Relaxed surfaces of Ba9Nb10O30 (P-1)

Miller indices refer to the conventional cell with roughly a = 9.2 Å, b = 9.2 Å, c = 9.2 Å, alpha = 101.5°, beta = 113.5°, gamma = 90.0°. A slab's termination, or an adsorbate's site, needn't be the most stable one. Unless it was free, the lattice is the bulk crystal's, which may come from another functional.

A (001) slab with O added as an adsorbate (9 Ba, 10 Nb and 31 O atoms), relaxed in RPBE with the first 24 atoms held:
50
Lattice="9.2378 0 0 0.0055 9.2388 0 0 0 22.0423" pbc="T T F"
Ba 0.112 0.055 6.724
Ba 7.287 3.651 6.726
Ba 1.898 5.437 6.73
O 8.315 6.463 6.736
Ba 5.496 7.492 6.723
O 6.641 0.875 6.757
O 0.747 2.818 6.763
O 4.669 4.798 6.762
O 2.726 8.137 6.762
O 1.822 0.909 8.749
Nb 6.433 0.938 8.688
O 8.313 1.847 8.719
Nb 0.956 2.759 8.701
O 5.566 2.784 8.744
O 2.757 3.72 8.749
Nb 4.601 4.587 8.697
O 9.239 4.621 8.72
O 6.472 5.544 8.72
O 3.697 6.467 8.721
Nb 8.32 6.467 8.723
O 0.923 7.39 8.719
Nb 2.791 8.342 8.699
O 7.395 8.313 8.719
O 4.639 9.212 8.746
O 8.318 6.467 10.709
O 6.445 0.915 10.838
O 0.943 2.781 10.84
O 4.627 4.599 10.839
O 2.767 8.332 10.839
Ba 3.695 1.846 10.874
Ba 7.424 3.767 10.943
Ba 1.776 5.577 10.95
Ba 5.62 7.355 10.943
Ba 9.207 9.167 10.942
Nb 6.477 0.942 12.8
O 8.312 1.847 12.842
Nb 0.912 2.752 12.804
Nb 4.601 4.63 12.803
O 3.698 6.466 12.844
Nb 2.793 8.303 12.804
O 1.831 0.966 12.886
O 5.558 2.728 12.886
O 2.814 3.711 12.886
O 0.028 4.581 12.927
O 6.431 5.515 12.924
O 0.965 7.418 12.926
O 7.366 8.352 12.924
O 4.58 9.223 12.885
Nb 8.315 6.466 13.33
O 8.314 6.467 15.044

A (001) slab with CO added as an adsorbate (9 Ba, 1 C, 10 Nb and 31 O atoms), relaxed in RPBE with the first 24 atoms held:
51
Lattice="9.2378 0 0 0.0055 9.2388 0 0 0 22.0423" pbc="T T F"
Ba 0.112 0.055 6.724
Ba 7.287 3.651 6.726
Ba 1.898 5.437 6.73
O 8.315 6.463 6.736
Ba 5.496 7.492 6.723
O 6.641 0.875 6.757
O 0.747 2.818 6.763
O 4.669 4.798 6.762
O 2.726 8.137 6.762
O 1.822 0.909 8.749
Nb 6.433 0.938 8.688
O 8.313 1.847 8.719
Nb 0.956 2.759 8.701
O 5.566 2.784 8.744
O 2.757 3.72 8.749
Nb 4.601 4.587 8.697
O 9.239 4.621 8.72
O 6.472 5.544 8.72
O 3.697 6.467 8.721
Nb 8.32 6.467 8.723
O 0.923 7.39 8.719
Nb 2.791 8.342 8.699
O 7.395 8.313 8.719
O 4.639 9.212 8.746
O 6.457 0.933 10.825
O 0.931 2.762 10.827
O 4.609 4.611 10.826
O 8.318 6.466 10.768
O 2.785 8.32 10.827
Ba 3.695 1.846 10.872
Ba 7.415 3.739 10.918
Ba 1.804 5.568 10.926
Ba 5.593 7.364 10.919
Ba 9.215 9.194 10.918
Nb 6.468 0.9 12.792
Nb 0.921 2.793 12.796
Nb 4.643 4.621 12.795
Nb 2.752 8.311 12.796
O 4.637 0.014 12.869
O 1.86 0.904 12.87
O 8.312 1.847 12.864
O 5.529 2.789 12.869
O 2.753 3.681 12.871
O 0.023 4.559 12.913
O 6.409 5.519 12.911
O 3.698 6.466 12.866
O 0.986 7.413 12.912
O 7.37 8.373 12.909
Nb 8.316 6.466 13.042
C 8.32 6.473 15.131
O 8.326 6.481 16.301

A (001) slab with H added as an adsorbate (9 Ba, 1 H, 10 Nb and 30 O atoms), relaxed in RPBE with the first 24 atoms held:
50
Lattice="9.2378 0 0 0.0055 9.2388 0 0 0 22.0423" pbc="T T F"
Ba 0.112 0.055 6.724
Ba 7.287 3.651 6.726
Ba 1.898 5.437 6.73
O 8.315 6.463 6.736
Ba 5.496 7.492 6.723
O 6.641 0.875 6.757
O 0.747 2.818 6.763
O 4.669 4.798 6.762
O 2.726 8.137 6.762
O 1.822 0.909 8.749
Nb 6.433 0.938 8.688
O 8.313 1.847 8.719
Nb 0.956 2.759 8.701
O 5.566 2.784 8.744
O 2.757 3.72 8.749
Nb 4.601 4.587 8.697
O 9.239 4.621 8.72
O 6.472 5.544 8.72
O 3.697 6.467 8.721
Nb 8.32 6.467 8.723
O 0.923 7.39 8.719
Nb 2.791 8.342 8.699
O 7.395 8.313 8.719
O 4.639 9.212 8.746
O 8.317 6.467 10.748
O 6.452 0.92 10.834
O 0.935 2.777 10.836
O 4.622 4.607 10.835
O 2.771 8.325 10.836
Ba 3.696 1.844 10.87
Ba 7.416 3.739 10.924
Ba 1.804 5.568 10.932
Ba 5.595 7.363 10.924
Ba 9.216 9.191 10.924
Nb 6.464 0.921 12.799
Nb 0.925 2.772 12.803
Nb 4.621 4.618 12.802
Nb 2.773 8.316 12.803
O 4.613 0 12.879
O 1.847 0.927 12.88
O 8.313 1.847 12.858
O 5.542 2.765 12.878
O 2.776 3.695 12.88
O 0.005 4.614 12.913
O 6.462 5.537 12.912
O 3.698 6.465 12.86
O 0.932 7.395 12.913
O 7.388 8.32 12.91
Nb 8.316 6.465 13.07
H 8.314 6.465 14.872

A (001) slab with H added as an adsorbate (9 Ba, 1 H, 10 Nb and 30 O atoms), relaxed in RPBE with the first 25 atoms held:
50
Lattice="9.2378 0 0 0.0055 9.2388 0 0 0 22.0423" pbc="T T F"
O 4.621 0.003 6.716
O 1.85 0.919 6.715
O 8.313 1.846 6.711
O 5.541 2.775 6.716
O 2.768 3.691 6.712
O 9.238 4.62 6.707
O 6.469 5.542 6.712
O 3.699 6.466 6.707
O 0.927 7.392 6.708
O 7.392 8.314 6.713
Nb 6.462 0.921 6.786
Nb 0.926 2.771 6.781
Nb 4.624 4.613 6.782
Nb 8.315 6.468 6.777
Nb 2.775 8.32 6.782
Ba 1.854 5.548 8.703
Ba 9.235 0.011 8.752
O 6.461 0.926 8.751
Ba 3.69 1.842 8.801
O 0.928 2.773 8.751
Ba 7.391 3.695 8.752
O 4.616 4.617 8.753
O 8.321 6.464 8.753
Ba 5.546 7.379 8.753
O 2.775 8.314 8.752
O 8.312 1.851 10.749
O 5.57 2.816 10.846
O 0.019 4.609 10.788
O 6.489 5.532 10.811
O 3.665 6.464 10.759
O 1.819 0.896 10.87
Nb 6.442 0.952 10.914
O 2.746 3.727 10.895
Nb 4.604 4.639 10.941
Nb 8.323 6.447 10.911
O 0.921 7.386 10.864
O 7.397 8.296 10.912
O 4.649 9.206 10.885
Nb 0.924 2.734 10.954
Nb 2.788 8.32 10.993
O 6.656 1.01 12.798
O 0.68 2.814 12.838
O 4.673 4.861 12.831
O 8.372 6.31 12.82
Ba 7.24 3.673 12.905
Ba 1.889 5.422 12.872
O 2.754 8.095 12.866
Ba 9.21 9.218 13.104
Ba 5.663 7.674 13.164
H 7.497 8.36 14.922

A (001) slab with OH added as an adsorbate (9 Ba, 1 H, 10 Nb and 31 O atoms), relaxed in RPBE with the first 24 atoms held:
51
Lattice="9.2378 0 0 0.0055 9.2388 0 0 0 22.0423" pbc="T T F"
Ba 0.112 0.055 6.724
Ba 7.287 3.651 6.726
Ba 1.898 5.437 6.73
O 8.315 6.463 6.736
Ba 5.496 7.492 6.723
O 6.641 0.875 6.757
O 0.747 2.818 6.763
O 4.669 4.798 6.762
O 2.726 8.137 6.762
O 1.822 0.909 8.749
Nb 6.433 0.938 8.688
O 8.313 1.847 8.719
Nb 0.956 2.759 8.701
O 5.566 2.784 8.744
O 2.757 3.72 8.749
Nb 4.601 4.587 8.697
O 9.239 4.621 8.72
O 6.472 5.544 8.72
O 3.697 6.467 8.721
Nb 8.32 6.467 8.723
O 0.923 7.39 8.719
Nb 2.791 8.342 8.699
O 7.395 8.313 8.719
O 4.639 9.212 8.746
O 6.446 0.931 10.826
O 0.944 2.764 10.83
O 4.62 4.603 10.83
O 8.318 6.467 10.818
O 2.773 8.328 10.832
Ba 3.697 1.844 10.863
Ba 7.412 3.737 10.923
Ba 1.818 5.569 10.924
Ba 5.585 7.364 10.923
Ba 9.222 9.203 10.915
Nb 6.464 0.93 12.782
O 8.315 1.85 12.846
Nb 0.928 2.763 12.785
O 0.018 4.603 12.846
Nb 4.616 4.62 12.792
Nb 2.786 8.317 12.797
O 7.385 8.337 12.845
O 1.845 0.936 12.879
O 5.546 2.756 12.879
O 2.783 3.694 12.874
O 6.446 5.529 12.89
O 3.695 6.468 12.857
O 0.93 7.396 12.892
O 4.615 9.236 12.874
Nb 8.338 6.476 13.037
O 8.301 6.46 14.985
H 7.57 6.087 15.499

A (001) slab with OH added as an adsorbate (9 Ba, 1 H, 10 Nb and 31 O atoms), relaxed in RPBE with the first 25 atoms held:
51
Lattice="9.2378 0 0 0.0055 9.2388 0 0 0 22.0423" pbc="T T F"
O 4.621 0.003 6.716
O 1.85 0.919 6.715
O 8.313 1.846 6.711
O 5.541 2.775 6.716
O 2.768 3.691 6.712
O 9.238 4.62 6.707
O 6.469 5.542 6.712
O 3.699 6.466 6.707
O 0.927 7.392 6.708
O 7.392 8.314 6.713
Nb 6.462 0.921 6.786
Nb 0.926 2.771 6.781
Nb 4.624 4.613 6.782
Nb 8.315 6.468 6.777
Nb 2.775 8.32 6.782
Ba 1.854 5.548 8.703
Ba 9.235 0.011 8.752
O 6.461 0.926 8.751
Ba 3.69 1.842 8.801
O 0.928 2.773 8.751
Ba 7.391 3.695 8.752
O 4.616 4.617 8.753
O 8.321 6.464 8.753
Ba 5.546 7.379 8.753
O 2.775 8.314 8.752
O 8.312 1.851 10.752
O 5.57 2.816 10.836
O 0.016 4.606 10.778
O 6.489 5.53 10.809
O 3.665 6.464 10.762
O 1.819 0.896 10.869
Nb 6.441 0.952 10.908
Nb 0.925 2.733 10.95
O 2.746 3.73 10.89
Nb 4.607 4.64 10.939
Nb 8.324 6.447 10.916
O 0.92 7.382 10.861
O 7.397 8.295 10.918
O 4.644 9.205 10.88
Nb 2.788 8.322 10.991
O 6.633 1.019 12.792
O 0.685 2.82 12.836
O 4.677 4.856 12.831
O 8.389 6.285 12.82
Ba 7.243 3.673 12.884
Ba 1.893 5.422 12.852
O 2.749 8.098 12.868
Ba 9.199 9.225 13.116
Ba 5.646 7.713 13.196
O 7.486 8.403 14.968
H 7.756 7.812 15.687

A (001) slab with N added as an adsorbate (9 Ba, 1 N, 10 Nb and 30 O atoms), relaxed in RPBE with the first 24 atoms held:
50
Lattice="9.2378 0 0 0.0055 9.2388 0 0 0 22.0423" pbc="T T F"
Ba 0.112 0.055 6.724
Ba 7.287 3.651 6.726
Ba 1.898 5.437 6.73
O 8.315 6.463 6.736
Ba 5.496 7.492 6.723
O 6.641 0.875 6.757
O 0.747 2.818 6.763
O 4.669 4.798 6.762
O 2.726 8.137 6.762
O 1.822 0.909 8.749
Nb 6.433 0.938 8.688
O 8.313 1.847 8.719
Nb 0.956 2.759 8.701
O 5.566 2.784 8.744
O 2.757 3.72 8.749
Nb 4.601 4.587 8.697
O 9.239 4.621 8.72
O 6.472 5.544 8.72
O 3.697 6.467 8.721
Nb 8.32 6.467 8.723
O 0.923 7.39 8.719
Nb 2.791 8.342 8.699
O 7.395 8.313 8.719
O 4.639 9.212 8.746
O 8.318 6.466 10.669
O 6.449 0.909 10.845
O 0.938 2.786 10.847
O 4.632 4.603 10.846
O 2.761 8.328 10.846
Ba 3.695 1.846 10.883
Ba 7.429 3.789 10.971
Ba 1.755 5.582 10.979
Ba 5.641 7.35 10.971
Ba 9.202 9.146 10.97
Nb 6.48 0.937 12.812
O 8.312 1.847 12.842
Nb 0.91 2.757 12.816
Nb 4.606 4.633 12.814
O 3.698 6.466 12.844
Nb 2.788 8.3 12.815
O 1.842 0.963 12.885
O 5.546 2.732 12.884
O 2.81 3.699 12.885
O 4.584 9.235 12.884
O 0.066 4.51 13.001
O 6.36 5.476 12.998
O 1.035 7.457 13
O 7.328 8.422 12.998
Nb 8.315 6.466 13.515
N 8.314 6.468 15.199

A (010) slab (36 Ba, 40 Nb and 120 O atoms), relaxed in r2SCAN:
196
Lattice="9.1228 0 0 -1.8277 16.735 0 0 0 33.6025" pbc="T T F"
O 1.93 16.474 7.276
O 1.137 11.498 8.346
O 6.576 3.041 8.387
O 3.935 7.465 8.518
Nb 2.865 15.606 8.535
O -1.566 15.811 8.518
O 8.057 5.282 8.578
Ba 1.932 1.163 8.662
Nb -0.705 7.097 8.669
Ba 5.502 9.616 8.742
O 2.641 13.744 8.768
Ba 5.195 5.272 9.06
O 0.989 7.731 9.119
Ba -0.233 13.695 9.192
O 4.6 16.072 9.164
O 3.621 3.227 9.338
Nb 8.093 3.326 9.337
Nb 2.628 11.758 9.334
O 7.29 11.618 9.354
O 8.358 1.401 9.738
O 2.872 9.783 9.746
O 0.907 3.583 10.02
Nb 2.877 7.764 10.008
O 7.264 7.815 9.96
O 4.572 11.945 10.029
Nb 6.505 16.116 10.011
O 1.829 16.163 10.064
O 2.766 5.782 10.524
Ba 0.03 10.002 10.526
O 6.399 14.152 10.546
Ba 5.482 1.619 10.566
Nb 2.721 3.783 10.903
Nb 6.38 12.159 10.919
O 7.317 3.805 11.008
O 1.832 12.17 11.034
O 4.554 7.975 11.093
O -0.916 16.318 11.08
O 2.686 1.787 11.459
O 6.347 10.149 11.453
Ba 3.711 14.321 11.528
Ba 0.075 5.934 11.567
O 4.557 3.996 11.876
O 1.822 8.158 11.882
O -0.915 12.373 11.888
Nb 0.889 16.518 11.943
O 5.471 16.529 11.882
Nb 6.355 8.156 11.956
O 6.402 6.197 12.347
Ba 0.017 1.971 12.377
Ba 3.654 10.352 12.379
O 0.93 14.555 12.359
O -0.901 8.361 12.74
O 1.806 4.183 12.766
Nb 6.348 4.215 12.801
O 5.45 12.55 12.767
Nb 0.88 12.583 12.807
O 2.743 16.727 12.764
O 6.372 2.185 13.226
Ba 3.622 6.372 13.248
O 0.897 10.55 13.23
Ba 7.269 14.745 13.257
O 1.845 0.185 13.693
Nb 6.409 0.189 13.691
O 8.194 4.379 13.685
Nb 0.935 8.556 13.689
O 5.503 8.552 13.696
O 2.724 12.748 13.686
Ba 3.638 2.396 14.118
O 0.898 6.565 14.089
Ba 7.29 10.764 14.123
O 4.543 14.928 14.08
O 8.225 0.423 14.53
O 2.749 8.79 14.527
Nb 0.921 4.597 14.618
O 5.454 4.593 14.572
O -0.016 12.955 14.58
Nb 4.569 12.968 14.614
O 0.91 2.589 15.024
O 4.557 10.96 15.026
Ba 7.346 6.775 15.055
Ba 1.87 15.143 15.055
O 5.435 0.622 15.436
O 2.741 4.742 15.445
O -0.045 8.991 15.428
O 6.388 13.109 15.445
Nb 0.879 0.575 15.5
Nb 4.527 8.944 15.498
Ba 7.279 2.743 15.914
O 4.594 6.967 15.906
Ba 1.802 11.109 15.916
O -0.878 15.332 15.904
O -0.029 4.946 16.35
O 2.728 0.794 16.358
Nb 4.526 5.01 16.369
O 6.374 9.162 16.364
O 3.617 13.316 16.351
Nb -0.953 13.375 16.376
O 4.554 2.984 16.801
O -0.922 11.354 16.801
Nb 4.585 0.963 17.226
O 6.381 5.176 17.239
Nb -0.894 9.328 17.234
O 0.904 13.544 17.245
O 0.016 1.023 17.251
O 3.661 9.392 17.253
Ba 1.83 3.229 17.686
O 8.161 7.371 17.696
Ba 5.476 11.595 17.688
O 2.683 15.741 17.699
Nb 8.228 5.395 18.104
Nb 2.753 13.763 18.102
O 6.366 1.229 18.158
O 3.677 5.347 18.175
O 0.891 9.596 18.157
O 7.32 13.716 18.167
Ba 5.409 7.563 18.548
Ba -0.065 15.93 18.548
O 8.197 3.378 18.577
O 2.722 11.749 18.579
O 3.649 1.384 19.023
Nb 8.185 1.37 18.989
Nb 2.711 9.741 18.985
O 7.301 9.745 19.03
O 0.883 5.548 19.075
O 4.53 13.916 19.072
Ba 5.465 3.574 19.48
O 2.734 7.773 19.513
Ba -0.006 11.943 19.485
O 6.384 16.145 19.523
O 0.908 1.59 19.916
Nb 2.697 5.782 19.914
O 7.252 5.786 19.907
O 4.561 9.959 19.917
Nb 6.345 14.149 19.911
O 1.787 14.153 19.909
Ba 3.658 16.328 20.346
O 2.735 3.788 20.372
Ba 0.01 7.966 20.354
O 6.383 12.153 20.377
Nb 2.752 1.755 20.796
O 7.304 1.789 20.835
Nb 6.407 10.123 20.801
O 1.826 10.156 20.837
O -0.939 14.346 20.838
O 4.533 5.978 20.862
Ba -0.022 3.987 21.224
Ba 3.615 12.367 21.226
O 0.875 16.518 21.244
O 6.353 8.141 21.256
Nb 6.4 6.182 21.647
O 4.547 1.966 21.714
O 1.811 6.18 21.721
O -0.925 10.342 21.726
O 5.456 14.544 21.72
Nb 0.916 14.556 21.659
Ba 3.557 8.404 22.035
Ba 9.044 0.017 22.074
O 6.408 4.189 22.15
O 0.946 12.551 22.144
O 8.201 6.363 22.509
O 2.72 14.756 22.522
O 1.8 2.168 22.569
O 5.438 10.533 22.594
Nb 6.375 2.18 22.684
Nb 0.911 10.555 22.7
Ba 7.273 12.719 23.036
O 6.356 0.186 23.056
Ba 3.602 4.336 23.076
O 0.866 8.556 23.079
O -0.025 14.91 23.538
O 8.183 2.393 23.573
O 5.49 6.523 23.643
Nb 0.755 6.574 23.594
O 2.725 10.755 23.583
Nb 4.422 14.957 23.592
O 0.76 4.555 23.856
O 4.397 12.937 23.865
O 5.465 2.72 24.249
Nb 1.005 2.581 24.268
Nb 4.662 11.012 24.265
O 0.011 11.111 24.264
Ba 3.865 0.643 24.41
O 6.327 15.001 24.439
O 2.643 6.607 24.484
Ba 7.56 9.066 24.543
O 0.991 0.595 24.834
Ba 7.253 4.722 24.86
Nb 4.338 7.242 24.933
Ba 1.7 13.175 24.94
O 4.698 9.056 25.025
O -0.303 6.873 25.085
O 3.37 15.263 25.085
Nb -1.061 15.467 25.068
O 6.179 11.298 25.216
O 2.495 2.84 25.257
O -0.126 14.599 26.327

A (-111) slab (18 Ba, 20 Nb and 60 O atoms), relaxed in r2SCAN:
98
Lattice="9.9997 0 0 -3.3269 12.4602 0 0 0 27.7146" pbc="T T F"
O 4.556 5.651 8.282
O 1.411 6.406 8.294
Nb 3.188 6.895 8.746
O 2.215 12.137 8.682
Ba 6.937 7.568 8.843
O 8.247 0.856 9.083
Ba 3.413 1.031 9.069
O -0.567 8.063 9.327
O 3.961 8.449 9.516
O 5.859 2.443 9.643
Nb 5.083 4.259 9.558
O 1.075 2.098 9.702
Nb 6.706 0.407 9.934
Ba 8.576 3.305 9.878
O 6.735 5.171 9.874
Nb 0.488 6.67 9.993
Ba 1.591 9.923 9.979
O 6.485 9.75 10.098
O 3.402 3.518 10.225
O 0.784 4.781 10.615
O -0.678 11.35 10.649
O 4.037 11.129 10.662
Ba -3.29 12.351 10.919
Nb 4.952 9.337 11.102
Nb 1.676 3.111 11.156
O 5.01 0.14 11.313
O -1.509 6.347 11.26
O 5.868 7.512 11.497
O 7.538 1.338 11.697
O 0.949 7.626 11.71
O 2.556 1.377 11.86
Nb 6.753 5.787 11.923
Ba -1.609 8.925 12.049
O 0.005 2.647 12.205
O 3.373 8.969 12.345
Nb 0.033 12.039 12.292
Ba 4.986 2.613 12.437
O 7.469 4.004 12.594
O 5.856 10.203 12.731
O 0.865 10.252 12.768
O 2.45 3.944 12.916
Nb 8.309 2.148 13.339
O 4.967 5.296 13.345
Ba 0.024 5.353 13.255
Nb 1.703 8.458 13.326
O -1.649 11.539 13.337
Ba 3.319 11.627 13.388
O 7.455 6.692 13.71
O 9.18 0.431 13.761
O 4.213 0.427 14.005
O 2.488 6.688 13.954
Ba 5.022 7.951 14.327
O 6.701 1.823 14.369
Nb 3.359 4.97 14.375
O -0.01 8.04 14.377
Nb 6.638 11.12 14.389
Ba 1.644 1.765 14.46
O -0.782 3.174 14.799
O 7.476 9.327 14.946
O 2.484 9.376 14.983
O 4.199 3.114 15.12
Ba 6.682 4.505 15.277
Nb -1.692 7.54 15.423
O 4.968 10.61 15.369
O 1.663 4.471 15.51
Ba -0.05 10.654 15.666
Nb 4.915 1.331 15.792
O -0.888 5.742 15.855
O 4.13 5.78 16.018
O -2.608 11.953 16.004
O 2.473 12.067 16.218
O 6.658 6.978 16.402
O 3.177 0.772 16.455
Nb -0.008 4.008 16.558
Nb 3.389 10.242 16.613
Ba 1.631 7.227 16.796
O 0.884 2.337 17.099
O -0.981 8.229 17.066
O 4.304 8.45 17.053
O 8.266 3.6 17.489
O 1.856 9.829 17.617
Nb 1.18 0.448 17.722
Ba 6.75 9.655 17.736
O 4.933 1.948 17.841
Ba 3.092 3.814 17.836
Nb 4.962 6.712 17.78
O 0.593 5.02 18.013
O 5.809 4.676 18.071
Nb 6.585 2.86 18.157
O 4.38 11.13 18.198
O -1.092 11.516 18.388
Ba 8.255 6.087 18.645
O 3.421 6.263 18.631
Ba 1.404 12.01 18.871
Nb 8.48 0.223 18.969
O 6.126 7.441 19.032
O 0.257 0.712 19.42
O 7.112 1.468 19.432

A (1-10) slab (36 Ba, 40 Nb and 120 O atoms), relaxed in r2SCAN:
196
Lattice="12.8967 0 0 5.1567 16.534 0 0 0 28.5462" pbc="T T F"
O 12.434 15.236 7.407
Ba 12.736 0.004 8.055
O 2.536 4.021 8.206
O 13.289 10.312 8.269
O 4.307 2.042 8.408
O 10.734 1.975 8.404
O 6.759 10.407 8.418
O 13.264 6.518 8.501
O 11.676 12.436 8.46
Nb 11.381 14.271 8.486
Ba 8.989 4.145 8.612
Ba 5.145 12.435 8.601
Nb 2.058 5.739 8.681
O 9.579 14.87 8.727
O 16.12 14.621 8.898
Nb 2.61 2.152 9.048
O 7.008 6.141 8.968
Nb 11.632 10.43 9.014
Ba 8.956 0.13 9.093
Ba 5.265 8.416 9.086
O 2.363 0.206 9.152
O 13.44 2.216 9.29
O 9.613 10.52 9.327
O 11.554 8.467 9.361
O 7.27 2.374 9.531
O 3.368 10.624 9.53
Nb 7.782 14.672 9.545
Ba 5.243 4.298 9.729
O 11.495 4.453 9.701
Nb 11.601 6.499 9.66
Ba 14.257 12.578 9.705
O 7.675 12.752 9.673
Nb 7.805 10.666 9.941
Nb 11.623 2.507 10.033
O 3.16 6.514 9.981
O 9.677 6.489 10.019
O 5.767 14.772 10.127
O 12.203 14.801 10.116
Ba 14.245 8.777 10.312
Ba 5.177 0.434 10.45
O 7.7 8.663 10.41
O 11.64 0.379 10.467
Nb 7.712 6.652 10.666
O 3.114 2.444 10.829
O 12.238 10.789 10.779
Nb 16.74 14.908 10.755
O 9.709 2.561 10.855
O 5.826 10.837 10.864
O 7.771 4.62 11.127
O 16.763 12.899 11.091
Nb 7.758 2.6 11.4
O 5.783 6.748 11.374
O 12.192 6.731 11.418
Nb 3.908 10.856 11.384
O 14.813 15.01 11.387
O 8.272 15.141 11.391
O 7.738 0.579 11.688
O 3.875 8.84 11.664
Ba 10.242 8.909 11.741
Ba 1.221 0.616 11.801
O 5.784 2.709 11.996
O 12.241 2.71 12.012
O 8.363 10.956 11.987
O 14.824 10.974 11.985
Nb 3.853 6.802 12.066
Nb 12.872 15.066 12.088
O 3.907 4.831 12.36
Ba 10.349 4.813 12.388
Ba 6.494 13.084 12.353
O 12.943 13.112 12.393
O 8.405 6.951 12.631
Nb 3.842 2.847 12.744
O 14.837 6.982 12.66
Nb 12.874 11.105 12.692
O 17.393 15.203 12.715
O 10.951 15.254 12.687
Ba 6.481 9.087 12.948
O 3.871 0.82 13.016
Ba 10.34 0.813 12.981
O 12.902 9.066 12.963
O 8.346 2.883 13.337
Nb 12.932 7.055 13.297
O 4.483 11.174 13.331
O 10.972 11.168 13.34
Nb 9.033 15.317 13.28
O 1.944 2.905 13.402
Ba 6.491 5.055 13.642
O 8.992 13.318 13.638
O 12.88 5.046 13.702
Ba 15.519 13.309 13.665
Nb 12.9 3.051 13.929
O 4.487 7.132 13.925
Nb 9.034 11.325 13.874
O 10.973 7.163 13.965
O 7.081 15.431 13.993
O 13.524 15.431 13.955
Ba 6.439 1.001 14.291
O 12.891 1.009 14.29
O 9.03 9.27 14.256
Ba 15.482 9.278 14.255
O 4.537 3.147 14.621
O 10.948 3.115 14.581
Nb 9.02 7.228 14.617
O 7.1 11.382 14.553
O 13.553 11.382 14.591
Nb 5.147 15.488 14.672
O 9.041 5.232 14.844
Ba 2.533 5.224 14.904
O 5.189 13.495 14.908
Ba 11.558 13.503 14.881
O 7.08 7.374 15.144
Nb 8.989 3.224 15.249
O 13.575 7.396 15.209
O 9.698 15.638 15.215
O 16.105 15.645 15.206
Nb 5.148 11.496 15.266
O 5.153 9.459 15.53
Ba 2.544 1.192 15.598
O 9.019 1.212 15.583
Ba 11.58 9.466 15.565
Nb 5.183 7.432 15.803
O 9.685 11.609 15.831
O 7.084 3.297 15.886
O 13.516 3.327 15.915
O 16.127 11.558 15.859
Nb 14.204 15.708 15.855
O 5.117 5.448 16.187
Ba 11.572 5.466 16.159
Ba 7.686 13.729 16.193
O 14.135 13.7 16.153
Nb 5.171 3.477 16.48
O 9.68 7.569 16.534
Nb 14.206 11.747 16.459
O 3.241 7.569 16.55
O 12.254 15.839 16.561
O 5.818 15.857 16.559
Ba 7.803 9.663 16.746
Ba 11.679 1.369 16.805
O 5.149 1.438 16.882
O 14.183 9.7 16.858
O 9.729 3.548 17.128
Nb 14.163 7.679 17.146
O 3.242 3.531 17.172
O 5.909 11.671 17.156
O 12.265 11.803 17.16
Nb 10.273 15.957 17.162
O 14.15 5.659 17.419
O 10.315 13.914 17.455
O 12.212 7.718 17.691
O 5.91 7.834 17.717
O 8.355 15.976 17.682
Nb 10.337 11.905 17.791
O 14.84 16.023 17.767
Nb 1.312 3.627 17.88
O 1.324 1.616 18.136
Ba 3.847 9.845 18.097
O 10.281 9.9 18.079
Ba 7.676 1.502 18.234
O 8.414 12.04 18.419
O 14.874 12.012 18.431
O 12.244 3.79 18.527
Nb 10.298 7.772 18.513
O 5.864 3.765 18.565
Nb 6.376 16.147 18.606
O 10.426 5.826 18.845
Ba 3.781 5.98 18.818
Ba 12.82 14.235 18.841
Nb 10.32 3.78 18.886
O 6.505 14.061 18.873
O 14.651 7.905 19.016
Nb 6.399 12.141 19.001
O 10.813 16.188 19.016
O 10.367 1.811 19.185
O 17.465 16.293 19.219
O 8.481 8.062 19.257
O 6.661 10.073 19.394
Ba 3.759 1.863 19.461
Nb 6.414 8.127 19.498
Ba 12.965 10.149 19.453
Nb 15.446 16.383 19.532
O 2.016 4.138 19.578
O 10.957 12.192 19.648
O 4.602 11.943 19.819
Nb 6.966 4.539 19.865
Ba 12.932 6.134 19.935
Ba 9.036 14.378 19.945
O 8.657 3.761 20.045
O 4.717 8.237 20.139
O 11.187 8.304 20.142
Nb 15.697 12.542 20.06
O 15.402 14.377 20.086
O 7.422 16.406 20.128
O 6.488 6.258 20.341
O 13.788 16.501 20.277
Ba 9.185 10.275 20.491
O 14.644 11.576 21.139
